Relaxed point defects in Cd4P2O9 (P21/c)

Each is one defect in a periodic cell, named by the atoms that it adds and removes. Nearby atoms may have rearranged, and its site needn't be the most stable one. Unless it was free, the lattice is the bulk crystal's, which may come from another functional.

O in place of one P atom (Cd32O73P15, charge -3), loosely relaxed in r2SCAN:
120
Lattice="5.9437 0 -9.0019 -4.6735 8.4628 -8.832 4.6735 8.4628 8.832" pbc="T T T"
O 0.517 8.437 -16.526
O 2.51 8.338 -14.506
Cd 1.641 6.469 -13.709
O 3.423 11.119 -13.337
Cd 1.694 9.961 -13.036
Cd 3.424 12.91 -11.992
O -0.016 10.401 -11.786
Cd 3.859 4.606 -11.748
O 2.229 8.053 -11.682
P 3.679 8.145 -11.129
O -1.616 7.739 -11.03
O 2.007 4.234 -10.616
O 3.989 6.747 -10.492
Cd 0.382 8.578 -10.542
O 3.827 9.259 -10.097
O 3.221 12.509 -10.033
Cd -1.424 6.232 -9.216
Cd 2.246 5.868 -8.966
Cd 5.843 6.847 -8.983
Cd 5.757 15.169 -9.027
O 0.675 10.047 -8.915
O 0.545 7.086 -8.842
Cd 2.696 10.832 -8.82
O 4.212 5.549 -8.068
O 4.625 3.089 -8.047
O 4.319 14.016 -7.808
O 1.754 4.013 -7.692
O -2.648 7.349 -7.675
O 4.728 11.497 -7.718
O 5.165 8.598 -7.628
O 1.659 12.536 -7.634
O -2.717 9.888 -7.351
Cd 0.702 8.679 -7.312
P 4.708 4.368 -7.197
O 6.191 4.735 -6.922
O 2.792 9.107 -6.929
P 4.717 12.818 -6.945
P -2.492 8.516 -6.684
P 0.596 12.645 -6.572
P 4.268 0.187 -6.493
P 0.767 4.073 -6.53
P 4.18 8.669 -6.449
O 6.144 13.13 -6.422
O -1.034 8.51 -6.087
O 3.953 4.273 -5.864
O 0.949 5.41 -5.774
O 4.15 7.279 -5.796
O 4.709 1.431 -5.714
O 7.186 8.49 -5.684
O 0.649 11.394 -5.672
O 3.765 12.719 -5.738
O 0.796 13.938 -5.749
O 1.006 2.869 -5.583
O 4.261 15.89 -5.54
O 4.585 9.701 -5.369
Cd 6.242 6.477 -5.265
Cd -0.504 6.805 -4.658
O -2.269 5.637 -4.633
Cd 3.154 2.5 -4.451
Cd 2.906 5.891 -4.51
Cd 2.945 11.014 -4.535
Cd 2.852 14.405 -4.525
Cd 6.472 10.174 -4.291
O 8.321 11.255 -4.277
Cd -0.533 10.433 -3.983
O 1.179 15.615 -3.616
O 1.38 7.179 -3.478
O 1.489 9.659 -3.503
O 4.912 6.281 -3.409
O 1.653 1.118 -3.342
O -1.323 8.401 -3.296
O 5.052 13.975 -3.277
O 4.97 11.425 -3.14
O 2.247 12.688 -3.123
O 2.326 4.24 -3.01
O 5.184 4.937 -2.897
O 6.936 8.637 -2.725
P 1.675 8.418 -2.589
O -0.163 12.278 -2.55
P 1.655 16.685 -2.608
P 5.223 12.736 -2.386
O -0.065 3.848 -2.28
P 8.396 8.5 -2.214
O 3.097 8.38 -2.078
P 1.221 12.563 -1.988
P 1.363 4.164 -1.817
Cd 5.168 8.011 -1.646
O 4.922 4.987 -1.486
O 8.497 7.2 -1.412
O 0.704 8.474 -1.398
O 8.759 9.754 -1.38
O 0.772 16.797 -1.363
O 4.285 12.849 -1.178
Cd 4.081 2.968 -1.066
O 1.261 13.836 -1.103
O 1.426 5.47 -0.981
O 1.603 11.381 -1.043
O 1.818 3.015 -0.882
Cd 7.007 5.709 -0.227
O 5.346 9.812 -0.221
Cd 3.572 10.944 -0.164
Cd -0.009 10.191 -0.06
Cd 0.192 1.636 -0.003
Cd 7.298 10.715 0.014
Cd 3.353 6.016 0.071
O 5.281 6.934 0.259
O 1.999 7.462 1.172
O 2.04 10.005 1.448
O 3.872 4.27 1.523
Cd 5.454 8.575 1.612
O 4.012 12.464 1.689
O 7.525 8.972 1.824
P 2.212 8.634 2.149
Cd 2.073 3.578 2.573
O 3.648 8.568 2.767
Cd 2.19 12.323 2.849
O 2.2 5.516 4.013
Cd 3.931 6.717 4.221
Cd 4.334 10.409 4.9
O 3.364 8.461 5.565

O in place of one P atom (Cd32O73P15, charge +2, atomic moments summing to 0.9 μB), loosely relaxed in r2SCAN:
120
Lattice="5.9437 0 -9.0019 -4.6735 8.4628 -8.832 4.6735 8.4628 8.832" pbc="T T T"
O 2.549 8.332 -14.53
Cd 1.567 6.42 -13.819
O 3.588 11.196 -13.201
Cd 1.888 9.947 -13.136
Cd 3.862 4.35 -11.925
Cd 3.832 12.909 -11.767
O 2.222 8.335 -11.506
O -1.561 7.989 -11.155
P 3.677 8.393 -10.958
O 2.029 4.115 -10.749
O 1.984 12.642 -10.682
Cd 0.329 8.819 -10.471
O 3.954 7.026 -10.218
O 3.881 9.583 -10.011
Cd 2.247 5.865 -9.347
Cd -1.412 6.195 -9.281
O 0.53 7.058 -9.108
Cd 5.849 15.285 -8.93
Cd -1.088 11.118 -8.655
O 0.617 9.889 -8.627
Cd 2.6 10.675 -8.439
O 4.276 13.928 -8.115
O 5.76 5.158 -7.951
O 4.623 3.124 -7.857
O 4.608 11.465 -7.875
O 1.762 4.316 -7.831
O 1.595 12.65 -7.793
O -2.585 7.45 -7.719
O 5.109 0.112 -7.588
O 5.176 8.434 -7.622
O -0.695 4.522 -7.305
O -2.707 9.988 -7.318
Cd 0.806 8.087 -7.243
P 4.66 12.811 -7.121
O 2.81 8.811 -6.854
O 6.14 5.144 -6.77
P 0.747 4.452 -6.677
P -2.438 8.585 -6.694
O 6.093 13.15 -6.669
P 0.639 12.896 -6.635
O 4.764 3.251 -6.522
P 4.189 0.096 -6.358
P 4.242 8.477 -6.405
O -0.984 8.613 -6.088
O 3.685 3.791 -5.952
O 1.015 5.805 -5.955
O 0.891 14.304 -6.016
O 3.72 12.738 -5.914
O 0.852 3.252 -5.737
O 7.281 8.373 -5.739
O 4.205 15.625 -5.709
O 4.308 7.118 -5.643
O 0.739 11.772 -5.603
O 4.622 9.601 -5.412
O 4.605 1.102 -5.259
O 8.143 5.654 -4.7
O -2.367 5.666 -4.587
Cd -0.661 6.886 -4.576
Cd 3.076 11.059 -4.577
Cd 6.284 6.75 -4.522
Cd 6.539 10.128 -4.489
Cd 2.842 14.353 -4.468
Cd 2.872 5.87 -4.405
Cd 3.048 2.405 -4.234
Cd -0.361 10.386 -4.103
O 1.255 7.18 -3.561
O 1.677 9.642 -3.639
O 1.486 1.12 -3.452
O 4.989 5.155 -3.525
O 5.033 13.726 -3.469
O 1.185 15.562 -3.533
O 2.007 4.139 -3.143
O -1.309 8.514 -3.133
O 4.986 11.181 -3.109
O 2.156 12.66 -3.13
O 5.003 2.655 -2.99
O 6.866 8.427 -2.856
P 1.794 8.381 -2.755
P 1.632 16.733 -2.636
O 3.251 7.999 -2.453
P 5.229 12.579 -2.469
P 5.213 4.095 -2.42
O -0.174 12.155 -2.3
P 8.328 8.439 -2.239
O -0.257 3.802 -2.003
P 1.262 12.552 -1.895
P 1.227 4.12 -1.814
Cd 5.055 8.899 -1.678
O 8.559 7.077 -1.544
O 1.001 8.618 -1.467
O 0.811 16.837 -1.35
O 4.231 4.302 -1.284
O 8.473 9.632 -1.268
O 4.308 12.778 -1.277
O 1.417 5.479 -1.095
O 1.282 13.865 -1.075
O 1.712 11.41 -0.956
O 1.702 2.978 -0.88
Cd 3.394 6.211 -0.407
O 5.328 7.082 -0.363
Cd 7.039 5.849 -0.298
Cd 0.102 7.085 -0.201
Cd 0.078 1.629 -0.103
Cd 0.078 10.204 -0.023
Cd 3.579 11.146 0.128
O 5.279 9.918 0.185
Cd 7.23 10.744 0.344
O 2.157 7.463 1.063
Cd 5.539 8.092 1.519
O 2.019 9.988 1.453
O 3.848 4.476 1.583
P 2.281 8.598 2.09
O 7.444 9.009 2.054
O 3.743 8.599 2.693
Cd 2.192 12.508 2.697
Cd 2.235 3.931 2.908
Cd 3.951 6.854 4.234
Cd 4.294 10.289 4.388
O 2.383 11.223 4.404
O 3.345 8.584 5.593

O in place of one P atom (Cd32O73P15, charge -2, atomic moments summing to 0.9 μB), loosely relaxed in r2SCAN:
120
Lattice="5.9437 0 -9.0019 -4.6735 8.4628 -8.832 4.6735 8.4628 8.832" pbc="T T T"
O 0.53 8.45 -16.518
O 2.504 8.366 -14.495
Cd 1.629 6.476 -13.726
O 3.436 11.13 -13.316
Cd 1.686 9.985 -13.019
Cd 3.526 12.929 -12.005
O -0.022 10.413 -11.757
Cd 3.857 4.614 -11.745
O 2.236 8.075 -11.672
P 3.684 8.159 -11.117
O -1.61 7.75 -11.021
O 1.985 4.254 -10.638
O 3.984 6.758 -10.477
Cd 0.393 8.57 -10.535
O 3.844 9.278 -10.087
O 2.853 12.477 -10.14
Cd -1.43 6.242 -9.211
Cd 2.259 5.86 -8.973
Cd 5.835 6.843 -8.988
Cd 5.805 15.203 -8.994
O 0.548 7.066 -8.851
O 0.674 10.014 -8.872
Cd 2.689 10.789 -8.768
O 4.633 3.098 -8.04
O 4.218 5.563 -8.037
O 4.315 13.996 -7.878
O 4.694 11.5 -7.797
O 1.755 4.019 -7.693
O -2.646 7.359 -7.656
O 1.656 12.55 -7.662
O 5.174 8.583 -7.612
O -2.714 9.901 -7.353
Cd 0.711 8.608 -7.292
P 4.72 4.373 -7.183
P 4.705 12.806 -6.989
O 6.207 4.731 -6.912
O 2.795 9.063 -6.906
P -2.492 8.534 -6.671
P 0.592 12.669 -6.599
P 4.264 0.173 -6.493
P 0.772 4.084 -6.527
O 6.131 13.115 -6.481
P 4.196 8.668 -6.429
O -1.036 8.533 -6.071
O 3.968 4.272 -5.848
O 0.949 5.429 -5.783
O 3.753 12.711 -5.785
O 0.79 13.98 -5.803
O 4.678 1.41 -5.692
O 4.199 7.296 -5.732
O 7.204 8.516 -5.659
O 0.632 11.44 -5.676
O 1.02 2.891 -5.572
O 4.26 15.857 -5.566
O 4.597 9.739 -5.388
Cd 6.286 6.485 -5.311
Cd -0.533 6.795 -4.663
O -2.301 5.636 -4.636
Cd 2.892 5.902 -4.549
Cd 2.954 11.019 -4.517
Cd 2.853 14.39 -4.519
Cd 3.147 2.5 -4.435
Cd 6.475 10.186 -4.272
O 8.327 11.262 -4.26
Cd -0.525 10.404 -4.011
O 1.192 15.612 -3.608
O 1.358 7.168 -3.51
O 1.491 9.652 -3.503
O 4.975 6.209 -3.41
O 1.65 1.122 -3.341
O -1.314 8.398 -3.282
O 5.018 13.962 -3.315
O 4.95 11.417 -3.135
O 2.156 12.677 -3.142
O 2.373 4.273 -2.99
O 5.193 4.872 -2.948
O 6.946 8.607 -2.737
P 1.675 8.394 -2.612
P 1.662 16.69 -2.604
O -0.229 12.246 -2.441
P 5.202 12.742 -2.399
O -0.041 3.898 -2.297
P 8.402 8.479 -2.211
O 3.107 8.314 -2.138
P 1.192 12.551 -1.956
P 1.383 4.193 -1.82
O 5.059 4.848 -1.581
Cd 5.163 8.14 -1.646
O 8.513 7.163 -1.425
O 0.73 8.449 -1.401
O 8.746 9.723 -1.358
O 0.778 16.806 -1.359
O 4.256 12.865 -1.2
O 1.254 13.828 -1.083
Cd 4.032 2.882 -0.998
O 1.453 5.494 -0.971
O 1.613 11.371 -1.032
O 1.812 3.034 -0.881
Cd 7.04 5.778 -0.172
O 5.342 9.837 -0.173
Cd 3.582 10.995 -0.117
Cd 0.19 1.646 -0.006
Cd 0.028 10.15 -0.05
Cd 3.324 6.041 0.1
Cd 7.315 10.7 0.062
O 5.248 6.929 0.175
O 2 7.487 1.197
O 3.868 4.273 1.483
O 2.036 10.03 1.465
Cd 5.454 8.523 1.608
O 4.012 12.473 1.705
O 7.522 8.933 1.801
P 2.22 8.663 2.167
Cd 2.088 3.564 2.575
O 3.663 8.605 2.772
Cd 2.176 12.316 2.856
O 2.241 5.528 4.005
Cd 3.953 6.753 4.209
Cd 4.337 10.411 4.887
O 3.377 8.462 5.575

Cd in place of one O atom (Cd33O71P16, charge +2), loosely relaxed in r2SCAN:
120
Lattice="5.9437 0 -9.0019 -4.6735 8.4628 -8.832 4.6735 8.4628 8.832" pbc="T T T"
O 0.599 8.493 -16.456
O 2.805 8.339 -14.55
Cd 1.617 6.448 -13.946
Cd 1.934 10.02 -13.248
O 3.587 11.352 -13.181
Cd 3.775 4.37 -11.917
Cd 3.794 13.231 -11.864
O 2.141 8.542 -11.493
O -1.397 8.112 -10.981
P 3.634 8.475 -11.046
O 2.009 4.129 -10.683
O 2.063 12.688 -10.613
O 3.908 7.085 -10.431
Cd 0.463 9.036 -10.144
O 3.933 9.635 -10.073
Cd -1.306 6.35 -9.406
Cd 2.369 5.854 -9.293
Cd 2.645 11.088 -9.093
Cd 5.838 6.808 -8.966
Cd 5.895 15.263 -9.004
O 0.693 7.164 -8.922
Cd -1.098 11.095 -8.913
O 4.191 5.546 -8.069
O 4.248 14.014 -8.07
O 4.618 3.08 -7.97
O 4.554 11.531 -7.989
O -2.502 7.352 -7.758
O 1.65 12.657 -7.798
O 1.683 4.182 -7.738
O 4.899 8.471 -7.633
O -2.486 9.907 -7.414
Cd 0.777 9.835 -7.336
P 4.644 12.829 -7.157
P 4.666 4.392 -7.149
O 6.127 4.763 -6.794
Cd 1.084 6.989 -6.847
P -2.257 8.508 -6.784
O 6.101 13.136 -6.752
P 0.717 4.029 -6.57
O 2.55 8.648 -6.639
P 0.66 12.774 -6.642
P 4.293 0.149 -6.447
O -0.735 8.453 -6.287
P 4.086 8.52 -6.347
O 3.82 4.288 -5.875
O 3.757 12.736 -5.911
O 0.972 2.745 -5.767
O 7.141 8.438 -5.801
O 0.803 11.472 -5.764
O 0.913 14.035 -5.824
O 0.87 5.266 -5.614
O 4.312 15.759 -5.635
O 4.71 1.297 -5.497
O 4.266 7.232 -5.513
O 4.471 9.735 -5.481
Cd 6.315 6.472 -5.075
O -2.388 5.584 -4.668
Cd 3.105 2.551 -4.567
Cd 3.032 11.083 -4.479
O 8.274 11.13 -4.472
Cd 2.952 14.364 -4.493
Cd -0.789 6.887 -4.412
Cd 6.445 10.047 -4.416
Cd 2.996 5.863 -4.264
Cd -0.379 10.583 -3.857
O 1.226 7.203 -3.677
O 1.433 15.687 -3.558
O 5.1 13.796 -3.462
O 1.715 1.236 -3.392
O 5.158 5.368 -3.392
O 1.623 9.662 -3.442
O -1.426 8.662 -3.274
O 2.096 12.67 -3.155
O 5.07 2.812 -3.055
O 2.188 4.145 -3.112
O 4.958 11.261 -3.108
O 6.908 8.385 -2.87
P 1.671 8.315 -2.68
P 1.813 16.844 -2.599
P 5.227 12.643 -2.46
O -0.185 3.74 -2.371
P 5.281 4.199 -2.414
O 3.115 7.897 -2.311
P 8.363 8.363 -2.295
O -0.245 12.335 -2.29
P 1.237 4.103 -1.91
P 1.222 12.609 -1.894
Cd 5.071 8.63 -1.725
O 8.575 6.964 -1.631
O 0.787 8.4 -1.437
O 0.886 16.889 -1.38
O 4.305 4.387 -1.255
O 8.572 9.512 -1.296
O 4.276 12.882 -1.289
O 1.286 5.441 -1.14
O 1.356 13.912 -1.087
O 1.6 11.418 -0.986
O 1.627 2.977 -0.92
Cd 3.27 6.204 -0.341
Cd 7.012 6.04 -0.175
O 5.209 7.102 -0.096
O 5.339 10.018 -0.107
Cd 3.536 11.106 -0.058
Cd 0.083 1.642 -0.034
Cd 0.055 10.085 0.027
Cd 7.325 10.801 0.099
O 1.99 7.411 1.076
O 1.992 9.954 1.366
Cd 5.471 8.542 1.527
O 3.898 4.312 1.567
O 3.955 12.545 1.674
O 7.56 8.952 1.879
P 2.198 8.576 2.062
O 3.64 8.557 2.661
Cd 2.084 12.28 2.732
Cd 2.112 3.929 2.791
O 2.373 5.748 4.093
Cd 4.158 6.893 4.195
Cd 4.345 10.392 4.771
O 3.399 8.506 5.551

Cd in place of one O atom (Cd33O71P16, charge +4), loosely relaxed in r2SCAN:
120
Lattice="5.9437 0 -9.0019 -4.6735 8.4628 -8.832 4.6735 8.4628 8.832" pbc="T T T"
O 0.518 8.37 -16.427
O 2.669 8.05 -14.606
Cd 1.625 6.197 -13.748
Cd 1.532 9.536 -13.638
O 2.555 11.472 -13.168
O 0.446 10.91 -11.97
O 2.232 8.374 -11.78
Cd 3.97 4.554 -11.705
Cd 4.016 13.542 -11.353
P 3.674 8.401 -11.191
O -1.457 7.933 -11.106
O 2.025 4.054 -10.652
O 3.985 6.96 -10.664
O 2.293 12.164 -10.731
Cd 0.472 8.815 -10.57
O 3.835 9.428 -10.065
Cd -1.313 6.236 -9.427
Cd 2.265 5.768 -9.151
O 0.654 7.083 -9.174
Cd 5.946 1.612 -8.982
Cd 5.614 6.864 -9.03
O 0.588 9.988 -8.754
Cd 2.577 10.779 -8.67
Cd -1.281 10.833 -8.564
O 1.345 12.763 -8.055
O 4.433 13.892 -8.064
O 4.114 5.552 -8.033
O 4.591 3.091 -7.882
O 4.541 11.422 -7.942
O -2.479 7.334 -7.84
O 1.671 4.082 -7.728
O 5.18 8.49 -7.561
Cd 0.92 8.169 -7.353
O -2.801 9.836 -7.289
P 4.634 4.425 -7.108
P 4.638 12.701 -7.085
O 6.07 4.864 -6.753
P -2.374 8.426 -6.775
P 0.387 12.946 -6.84
O 2.819 8.993 -6.743
P 0.727 4.33 -6.554
O 6.026 12.868 -6.464
P 4.262 8.645 -6.338
O -0.923 8.567 -6.228
O 0.935 5.785 -6.028
O 3.534 12.697 -6.006
O 3.804 4.324 -5.808
O 0.467 11.832 -5.795
O 4.167 1.143 -5.678
O 4.349 15.588 -5.559
O 4.318 7.337 -5.495
O 7.276 8.512 -5.532
O 1.004 3.302 -5.436
O 4.721 9.81 -5.434
Cd 6.351 6.552 -5.003
Cd 2.767 5.976 -4.662
O -2.295 5.573 -4.574
Cd -0.69 6.908 -4.636
Cd 3.102 10.997 -4.528
Cd 3.053 2.683 -4.441
Cd 2.914 14.315 -4.403
Cd 6.57 10.177 -4.253
O 8.377 11.243 -4.178
Cd -0.384 10.613 -4.095
O 5.581 4.894 -3.551
O 1.217 7.139 -3.563
O 1.564 9.639 -3.568
O 1.319 15.688 -3.625
O 1.729 1.238 -3.369
O -1.32 8.765 -3.353
O 5.007 13.591 -3.414
P 6.231 3.528 -3.264
O 2.116 12.562 -3.21
O 4.944 11.08 -2.929
P 1.678 8.355 -2.732
O 6.93 8.375 -2.749
O 0.197 4.009 -2.56
P 1.77 16.801 -2.634
O 2.745 4.421 -2.539
O 3.171 8.042 -2.424
O -0.235 12.182 -2.416
P 5.229 12.505 -2.355
P 8.364 8.413 -2.164
P 1.234 12.486 -1.956
Cd 5.071 8.863 -1.775
P 1.424 4.24 -1.691
O 8.587 7.031 -1.423
O 0.926 8.424 -1.388
O 0.906 16.874 -1.371
Cd 4.781 4.829 -1.347
O 8.541 9.564 -1.16
O 4.281 12.747 -1.184
O 1.302 13.812 -1.18
O 1.628 11.325 -1.024
O 1.608 3.013 -0.767
O 1.264 5.498 -0.81
O 5.136 6.818 -0.512
Cd 2.91 6.872 -0.47
Cd 0.041 10.092 -0.007
O 5.236 9.797 0.144
Cd 0.098 15.238 0.065
Cd 3.535 11.111 0.153
Cd 7.182 6.278 0.282
Cd 7.225 10.702 0.257
O 3.619 4.441 1.335
O 2.154 7.597 1.349
Cd 5.192 8.072 1.479
O 7.4 8.186 1.628
O 1.964 10.137 1.613
O 3.951 12.682 1.739
P 8.777 8.312 2.313
P 2.267 8.782 2.306
O 5.325 5.891 2.592
Cd 2.063 4.141 2.835
O 3.732 8.849 2.879
Cd 2.176 12.261 2.919
Cd 4.041 6.959 4.24
O 2.386 5.633 4.416
Cd 4.4 10.447 4.8
O 3.423 8.532 5.714

Cd in place of one O atom (Cd33O71P16, charge -2), loosely relaxed in r2SCAN:
120
Lattice="5.9437 0 -9.0019 -4.6735 8.4628 -8.832 4.6735 8.4628 8.832" pbc="T T T"
O 2.443 8.187 -14.586
Cd 1.491 6.303 -13.879
O 3.49 5.556 -13.546
O 3.657 11.21 -13.298
Cd 1.964 9.958 -13.196
Cd 3.828 12.905 -11.882
Cd 3.716 4.331 -11.787
O 2.114 8.436 -11.456
O -1.46 8.05 -10.951
P 3.604 8.338 -11.031
O 1.928 4.15 -10.621
O 2.044 12.574 -10.646
O 3.872 6.943 -10.405
O 3.948 9.488 -10.064
Cd 0.366 9.092 -10.033
Cd -1.382 6.259 -9.28
Cd 2.32 5.92 -9.103
Cd 5.93 6.715 -8.994
Cd 5.809 15.212 -9.034
O 0.563 7.135 -8.904
Cd 2.402 10.531 -8.714
Cd -1.272 11.187 -8.572
O 4.299 5.515 -8.061
O 4.262 13.881 -8.075
O 4.696 3.065 -7.972
O 4.407 11.392 -7.98
O 1.706 4.201 -7.759
O -2.753 9.356 -7.692
O 1.403 12.826 -7.711
O -2.842 6.829 -7.598
O 5.401 8.41 -7.589
O 2.978 8.488 -7.167
P 4.773 4.366 -7.13
P 4.555 12.683 -7.144
Cd 0.94 7.844 -6.879
P -2.573 8.14 -6.801
O 6.224 4.693 -6.731
P 0.751 4.333 -6.58
O 5.989 12.879 -6.621
P 0.696 13.662 -6.632
P 4.345 8.436 -6.482
Cd 0.487 10.719 -6.499
P 4.212 0.168 -6.374
O -1.126 8.088 -6.24
O 3.868 4.248 -5.896
O 1.001 5.693 -5.862
O 3.611 12.651 -5.935
O 7.373 8.343 -5.733
O 0.93 3.155 -5.619
O 4.444 7.19 -5.569
O 4.544 9.668 -5.559
O 4.222 15.778 -5.563
O 4.772 1.295 -5.48
O 0.527 12.863 -5.337
Cd 6.429 6.366 -5.005
Cd 2.821 10.915 -4.711
Cd 3.113 2.516 -4.563
Cd 6.479 10.034 -4.521
Cd 2.88 14.275 -4.452
Cd 3.027 5.872 -4.404
Cd -0.705 6.714 -4.435
O 8.266 11.159 -4.423
Cd -0.353 10.35 -3.873
O 1.301 7.228 -3.67
O 1.68 1.128 -3.462
O 4.988 13.655 -3.464
O 1.361 15.571 -3.489
O 5.133 5.33 -3.39
O -1.457 8.481 -3.274
O 2.242 4.174 -3.169
O 1.722 9.666 -3.199
O 5.035 2.787 -3.134
O 2.149 12.509 -3.098
O 4.953 11.138 -3.043
O 6.932 8.431 -2.907
P 1.725 8.26 -2.59
P 1.764 16.771 -2.596
O -0.143 3.88 -2.505
P 5.26 4.138 -2.419
P 5.164 12.547 -2.413
P 8.368 8.419 -2.302
O 3.157 7.846 -2.208
O -0.199 12.074 -2.223
P 1.286 4.093 -1.969
P 1.256 12.47 -1.864
Cd 5.073 8.879 -1.815
O 8.598 7.044 -1.612
O 0.765 8.291 -1.403
O 0.823 16.845 -1.393
O 4.289 4.307 -1.26
O 8.549 9.599 -1.323
O 4.204 12.797 -1.256
O 1.606 2.883 -1.074
O 1.392 5.385 -1.124
O 1.296 13.819 -1.127
O 1.668 11.364 -0.855
O 5.416 7.162 -0.481
Cd 3.428 6.253 -0.413
Cd 7.056 5.851 -0.343
Cd 0.076 1.578 -0.026
O 5.357 10.019 0.004
Cd 0.046 10.083 -0.019
Cd 3.59 11.128 0.161
Cd 7.355 10.745 0.289
O 2.21 7.72 0.948
O 9.667 8.446 1.155
Cd 5.559 8.285 1.381
O 2.011 10.151 1.6
O 3.984 5.694 1.736
O 3.969 12.827 1.684
P 2.343 8.702 2.1
O 7.464 9.153 2.13
Cd 2.521 3.931 2.628
O 6.185 6.469 2.574
O 3.806 8.746 2.674
Cd 2.13 12.358 2.779
O 2.457 5.633 4.208
Cd 4.128 6.942 4.157
Cd 4.348 10.406 4.67
O 3.422 8.554 5.556

Cd in place of one O atom (Cd33O71P16, charge +3, atomic moments summing to 0.6 μB), loosely relaxed in r2SCAN:
120
Lattice="5.9437 0 -9.0019 -4.6735 8.4628 -8.832 4.6735 8.4628 8.832" pbc="T T T"
O 0.499 8.427 -16.454
O 2.646 8.113 -14.645
Cd 1.647 6.209 -13.806
Cd 1.52 9.51 -13.54
O 2.499 11.451 -13.098
Cd 3.876 4.56 -11.772
O 2.19 8.343 -11.72
Cd 3.96 13.547 -11.326
P 3.643 8.399 -11.161
O -1.486 7.985 -11.099
O 2.261 12.152 -10.688
O 2.021 4.066 -10.642
O 3.979 6.961 -10.648
Cd 0.42 8.883 -10.524
O 3.813 9.43 -10.046
Cd -1.313 6.254 -9.425
Cd 2.32 5.875 -9.191
O 0.643 7.106 -9.178
Cd 5.709 6.847 -9.026
O 0.582 9.994 -8.68
Cd 2.604 10.7 -8.571
Cd -1.243 11 -8.607
O 4.156 5.579 -8.058
O 4.488 13.888 -8.103
O 4.579 3.113 -7.964
O -2.452 7.475 -7.879
O 4.584 11.417 -7.927
O 1.672 4.194 -7.764
O 1.515 12.7 -7.849
O 5.137 8.464 -7.556
Cd 0.858 8.146 -7.323
O -2.771 9.96 -7.27
P 4.648 4.426 -7.15
P 4.714 12.713 -7.106
O 6.105 4.819 -6.802
P -2.368 8.533 -6.779
O 2.784 8.943 -6.753
P 0.689 4.381 -6.616
P 0.608 12.802 -6.59
O 6.123 12.904 -6.546
P 4.226 8.6 -6.332
O -0.934 8.643 -6.18
O 0.892 5.807 -6.012
O 3.67 12.735 -5.981
O 3.822 4.317 -5.858
O 0.88 14.175 -5.942
O 4.204 1.194 -5.664
O 7.222 8.432 -5.629
O 0.815 11.618 -5.63
O 4.401 15.638 -5.552
O 0.896 3.287 -5.549
O 4.285 7.3 -5.48
O 4.658 9.776 -5.427
Cd 6.324 6.485 -4.998
O -2.277 5.592 -4.631
Cd 2.742 5.925 -4.62
Cd -0.693 6.953 -4.617
Cd 3.04 11.026 -4.576
Cd 2.997 2.692 -4.49
Cd 2.898 14.347 -4.446
Cd 6.531 10.118 -4.327
O 8.309 11.223 -4.256
Cd -0.326 10.572 -4.001
O 1.215 7.18 -3.559
O 1.294 15.656 -3.576
O 1.676 1.208 -3.453
O 5.549 4.903 -3.515
O 1.64 9.646 -3.459
O 5.056 13.624 -3.438
O -1.386 8.777 -3.348
P 6.161 3.535 -3.216
O 2.154 12.61 -3.165
O 5.063 2.446 -3.092
O 4.954 11.108 -2.972
O 2.413 4.325 -2.935
O 6.911 8.364 -2.79
P 1.669 8.339 -2.65
P 1.737 16.814 -2.647
O -0.044 3.816 -2.461
O -0.228 12.255 -2.435
P 5.226 12.523 -2.39
O 3.119 7.977 -2.238
P 8.351 8.41 -2.207
P 1.316 4.167 -1.856
P 1.234 12.538 -1.945
Cd 5.057 8.807 -1.779
O 8.582 7.056 -1.428
O 0.799 8.435 -1.39
O 8.536 9.587 -1.236
O 4.275 12.779 -1.228
O 1.306 13.85 -1.143
Cd 4.983 4.751 -1.035
O 1.225 5.46 -1.014
O 1.585 11.365 -1.008
O 1.657 2.991 -0.902
Cd 3.042 6.535 -0.42
O 5.265 6.921 -0.332
Cd 0.018 1.674 -0.026
O 5.273 9.95 0.029
Cd 0.047 10.07 0.012
Cd 7.224 10.911 0.011
Cd 3.499 11.138 0.083
Cd 0.107 15.305 0.05
Cd 7.247 6.326 0.411
O 2.054 7.558 1.187
Cd 5.256 8.328 1.452
O 1.971 10.078 1.56
O 3.921 12.779 1.623
O 3.803 4.297 1.706
O 7.405 8.205 1.714
P 2.213 8.685 2.206
P 8.804 8.368 2.328
O 3.671 8.695 2.804
Cd 2.036 4.013 2.912
Cd 2.23 12.254 2.863
Cd 4.058 6.881 4.205
O 2.369 5.597 4.425
Cd 4.342 10.433 4.798
O 3.39 8.498 5.648
O 5.537 8.467 7.44
